Relaxed structures from a DFT study of CH2CHCC adsorbed on Al/Co-terminated CoAl(110)

They can include metastable forms and reference structures, such as a clean host or a free molecule. Learned potentials proposed many of the starting structures, and made any amorphous part.

A slab (Al32C4Co32H3), relaxed in rev-vdW-DF2 with the first 32 atoms held:
71
Lattice="9.8332 0 0 -3.2777 9.2708 0 0 0 22.5" pbc="T T F"
Al 0 0 6
Co 2.458 0 6
Al 4.917 0 6
Co 7.375 0 6
Co -0.819 2.318 6
Al 1.639 2.318 6
Co 4.097 2.318 6
Al 6.555 2.318 6
Al -1.639 4.635 6
Co 0.819 4.635 6
Al 3.278 4.635 6
Co 5.736 4.635 6
Co -2.458 6.953 6
Al 0 6.953 6
Co 2.458 6.953 6
Al 4.917 6.953 6
Co 0.819 1.159 8.007
Al 3.278 1.159 8.007
Co 5.736 1.159 8.007
Al 8.194 1.159 8.007
Al 0 3.477 8.007
Co 2.458 3.477 8.007
Al 4.917 3.477 8.007
Co 7.375 3.477 8.007
Co -0.819 5.794 8.007
Al 1.639 5.794 8.007
Co 4.097 5.794 8.007
Al 6.555 5.794 8.007
Al -1.639 8.112 8.007
Co 0.819 8.112 8.007
Al 3.278 8.112 8.007
Co 5.736 8.112 8.007
Co 2.436 0.008 10.015
Co -0.794 2.311 10.02
Al 1.638 2.303 10.018
Co 4.099 2.324 9.982
Al 6.564 2.31 10
Al -1.637 4.64 10.004
Co 0.834 4.625 10.026
Al 3.291 4.646 9.984
Co 5.728 4.65 10.005
Co 2.472 6.94 10.011
Al 4.918 6.949 10.035
Al -0.009 6.952 10.005
Co 7.365 6.958 10.003
Al 1.648 9.266 10.003
Co 4.108 9.257 9.995
Al 0.004 0.002 10.06
Co 5.772 1.137 11.93
Co 2.591 3.418 11.917
Co 7.394 3.467 11.906
Co -0.828 5.779 11.93
Co 0.822 8.115 11.912
Co 5.723 8.081 11.97
Al 3.363 1.122 12.075
Al 8.19 1.148 12.084
Co 0.87 1.245 12.101
Al 5.021 3.424 12.117
Co 4.043 5.686 12.068
Al 6.557 5.768 12.144
Al 1.562 5.857 12.11
Al -1.628 8.101 12.115
Al 3.267 8.09 12.141
Al -0.027 3.501 12.175
C 3.075 4.782 13.323
H 1.321 1.228 13.741
C 2.164 3.914 13.759
C 0.555 2.098 13.992
C 1.177 3.278 14.506
H -0.255 1.705 14.617
H 0.833 3.699 15.458

A slab (Al32C4Co32H3), relaxed in rev-vdW-DF2 with the first 32 atoms held:
71
Lattice="9.8332 0 0 -3.2777 9.2708 0 0 0 22.5" pbc="T T F"
Al 0 0 6
Co 2.458 0 6
Al 4.917 0 6
Co 7.375 0 6
Co -0.819 2.318 6
Al 1.639 2.318 6
Co 4.097 2.318 6
Al 6.555 2.318 6
Al -1.639 4.635 6
Co 0.819 4.635 6
Al 3.278 4.635 6
Co 5.736 4.635 6
Co -2.458 6.953 6
Al 0 6.953 6
Co 2.458 6.953 6
Al 4.917 6.953 6
Co 0.819 1.159 8.007
Al 3.278 1.159 8.007
Co 5.736 1.159 8.007
Al 8.194 1.159 8.007
Al 0 3.477 8.007
Co 2.458 3.477 8.007
Al 4.917 3.477 8.007
Co 7.375 3.477 8.007
Co -0.819 5.794 8.007
Al 1.639 5.794 8.007
Co 4.097 5.794 8.007
Al 6.555 5.794 8.007
Al -1.639 8.112 8.007
Co 0.819 8.112 8.007
Al 3.278 8.112 8.007
Co 5.736 8.112 8.007
Co 7.361 0.01 10.011
Al 1.643 2.318 10.009
Co 4.118 2.314 10.017
Al 6.557 2.315 10.013
Co 9.008 2.331 10.008
Al -1.635 4.641 10.018
Co 0.816 4.636 9.998
Al 3.273 4.638 10.009
Co 5.747 4.626 10.011
Co -2.457 6.95 9.998
Al -0.002 6.949 10.023
Co 2.454 6.954 9.997
Al 4.917 6.953 10.01
Al -3.274 9.268 10.011
Co -0.815 9.267 9.997
Al 1.634 9.26 10.022
Co 0.84 1.156 11.931
Co 2.465 3.466 11.929
Co -0.822 5.782 11.947
Co 4.099 5.8 11.928
Co 0.818 8.1 11.95
Co 5.738 8.104 11.933
Co 5.757 1.113 12.046
Co 7.362 3.413 12.021
Al 8.269 1.129 12.118
Al 3.274 1.165 12.113
Al 0.017 3.465 12.141
Al 4.871 3.535 12.144
Al 1.645 5.779 12.134
Al 6.548 5.792 12.13
Al -1.645 8.106 12.132
Al 3.295 8.088 12.128
C 6.502 2.529 13.342
C 5.728 1.649 13.951
H 0.955 8.724 14.602
C 5.193 1.255 15.211
C 4.455 0.145 15.422
H 5.416 1.922 16.052
H 0.792 9.171 16.411

A slab (Al32C4Co32H3), relaxed in rev-vdW-DF2 with the first 32 atoms held:
71
Lattice="9.8332 0 0 -3.2777 9.2708 0 0 0 22.5" pbc="T T F"
Al 0 0 6
Co 2.458 0 6
Al 4.917 0 6
Co 7.375 0 6
Co -0.819 2.318 6
Al 1.639 2.318 6
Co 4.097 2.318 6
Al 6.555 2.318 6
Al -1.639 4.635 6
Co 0.819 4.635 6
Al 3.278 4.635 6
Co 5.736 4.635 6
Co -2.458 6.953 6
Al 0 6.953 6
Co 2.458 6.953 6
Al 4.917 6.953 6
Co 0.819 1.159 8.007
Al 3.278 1.159 8.007
Co 5.736 1.159 8.007
Al 8.194 1.159 8.007
Al 0 3.477 8.007
Co 2.458 3.477 8.007
Al 4.917 3.477 8.007
Co 7.375 3.477 8.007
Co -0.819 5.794 8.007
Al 1.639 5.794 8.007
Co 4.097 5.794 8.007
Al 6.555 5.794 8.007
Al -1.639 8.112 8.007
Co 0.819 8.112 8.007
Al 3.278 8.112 8.007
Co 5.736 8.112 8.007
Al 4.912 0.001 10.026
Co 7.347 0.018 10.016
Al 1.616 2.322 10.014
Co 4.093 2.317 10.014
Co 9.001 2.318 9.994
Al -1.632 4.638 10.005
Co 0.842 4.627 10.019
Al 3.28 4.646 10.008
Co 5.742 4.635 9.987
Co -2.448 6.95 9.995
Al 0.006 6.955 10.045
Co 2.45 6.966 10.005
Al 4.934 6.954 10.004
Co -0.818 9.255 9.994
Al 6.544 9.264 9.988
Al 6.551 2.314 10.056
Co 0.748 1.115 11.907
Co 7.408 3.52 11.946
Co -0.832 5.766 11.943
Co 4.106 5.811 11.918
Co 5.758 8.139 11.927
Al 3.136 1.129 11.986
Co 2.457 3.507 12.022
Al 4.986 3.552 12.037
Al 3.369 8.061 12.047
Al 8.186 1.172 12.127
Al -0.006 3.468 12.127
Al 1.624 5.816 12.1
Al -1.642 8.083 12.134
Co 0.863 8.181 12.063
Co 5.714 1.094 12.17
Al 6.556 5.829 12.167
C 3.42 2.768 13.352
C 4.414 1.93 13.609
C 2.015 8.931 13.724
H 0.952 8.453 13.802
C 5.369 1.049 14.155
H 2.731 8.29 14.269
H 6.096 1.373 14.905

A slab (Al32C4Co32H3), relaxed in rev-vdW-DF2 with the first 32 atoms held:
71
Lattice="9.8332 0 0 -3.2777 9.2708 0 0 0 22.5" pbc="T T F"
Al 0 0 6
Co 2.458 0 6
Al 4.917 0 6
Co 7.375 0 6
Co -0.819 2.318 6
Al 1.639 2.318 6
Co 4.097 2.318 6
Al 6.555 2.318 6
Al -1.639 4.635 6
Co 0.819 4.635 6
Al 3.278 4.635 6
Co 5.736 4.635 6
Co -2.458 6.953 6
Al 0 6.953 6
Co 2.458 6.953 6
Al 4.917 6.953 6
Co 0.819 1.159 8.007
Al 3.278 1.159 8.007
Co 5.736 1.159 8.007
Al 8.194 1.159 8.007
Al 0 3.477 8.007
Co 2.458 3.477 8.007
Al 4.917 3.477 8.007
Co 7.375 3.477 8.007
Co -0.819 5.794 8.007
Al 1.639 5.794 8.007
Co 4.097 5.794 8.007
Al 6.555 5.794 8.007
Al -1.639 8.112 8.007
Co 0.819 8.112 8.007
Al 3.278 8.112 8.007
Co 5.736 8.112 8.007
Al 0.004 0.015 9.992
Co 7.371 -0.001 9.998
Al 1.64 2.307 10.017
Co 4.096 2.304 9.981
Al 6.562 2.311 10.028
Co 8.998 2.326 10.024
Al -1.63 4.625 10.017
Co 0.819 4.642 10.028
Al 3.285 4.635 10.045
Co 5.728 4.642 9.988
Al 0.006 6.939 10.047
Co 2.476 6.928 10.033
Co -2.433 6.971 9.951
Al 4.894 6.961 10.028
Co -0.811 9.259 9.994
Al 1.64 9.258 10.013
Co 0.826 1.115 11.946
Co 5.734 1.115 11.942
Co 2.476 3.439 11.939
Al 6.553 5.942 11.853
Co 5.777 8.184 11.903
Al 4.939 3.415 12.006
Co 0.854 8.095 11.95
Al 3.277 1.129 12.147
Al 0.077 3.398 12.143
Co 7.415 3.465 12.051
Co -0.834 5.661 12.076
Al 1.655 5.768 12.148
Al -1.595 8.094 12.131
Al 3.301 8.097 12.126
Al 8.194 1.159 12.156
Co 4.173 5.763 12.185
C 7.753 5.054 13.301
C 6.543 4.595 13.58
C 5.143 4.866 13.927
C 4.607 6.183 14.16
H 5.315 6.999 14.34
H 4.589 4.027 14.372
H 3.705 6.244 14.774

A slab (Al32C4Co32H3), relaxed in rev-vdW-DF2 with the first 32 atoms held:
71
Lattice="9.8332 0 0 -3.2777 9.2708 0 0 0 22.5" pbc="T T F"
Al 0 0 6
Co 2.458 0 6
Al 4.917 0 6
Co 7.375 0 6
Co -0.819 2.318 6
Al 1.639 2.318 6
Co 4.097 2.318 6
Al 6.555 2.318 6
Al -1.639 4.635 6
Co 0.819 4.635 6
Al 3.278 4.635 6
Co 5.736 4.635 6
Co -2.458 6.953 6
Al 0 6.953 6
Co 2.458 6.953 6
Al 4.917 6.953 6
Co 0.819 1.159 8.007
Al 3.278 1.159 8.007
Co 5.736 1.159 8.007
Al 8.194 1.159 8.007
Al 0 3.477 8.007
Co 2.458 3.477 8.007
Al 4.917 3.477 8.007
Co 7.375 3.477 8.007
Co -0.819 5.794 8.007
Al 1.639 5.794 8.007
Co 4.097 5.794 8.007
Al 6.555 5.794 8.007
Al -1.639 8.112 8.007
Co 0.819 8.112 8.007
Al 3.278 8.112 8.007
Co 5.736 8.112 8.007
Co 4.121 2.347 9.942
Al 0.003 0.003 10.044
Co 7.378 0.007 10.025
Co -0.806 2.303 10.024
Al 1.617 2.329 10.004
Al 6.567 2.308 10.031
Co 0.826 4.634 10.017
Al 3.269 4.633 10.046
Co 5.736 4.629 9.994
Al 8.189 4.634 10.019
Co -2.456 6.947 9.987
Al 4.921 6.945 10.02
Al 0.01 6.953 10.038
Co 2.446 6.951 10.035
Al 1.66 9.246 10.006
Co -0.831 9.26 9.962
Al 3.308 1.224 11.754
Co 7.374 3.457 11.949
Co 5.749 1.045 12.045
Co 2.41 3.412 12.045
Co -0.817 5.788 11.951
Co 4.119 5.772 11.96
Al -1.627 8.092 12.046
Co 5.76 8.082 11.951
Co 0.899 1.195 12.11
Al -0.056 3.498 12.097
Al 4.934 3.461 12.085
Co 0.851 8.127 12.082
Al 8.223 1.137 12.154
Al 1.648 5.78 12.156
Al 6.567 5.773 12.151
Al 3.354 8.05 12.152
C 4.505 0.506 13.284
C 3.273 0.157 13.608
C 1.638 2.139 13.765
H 2.56 2.834 13.786
C 1.931 0.703 13.888
H 0.895 2.523 14.476
H 1.3 0.129 14.575
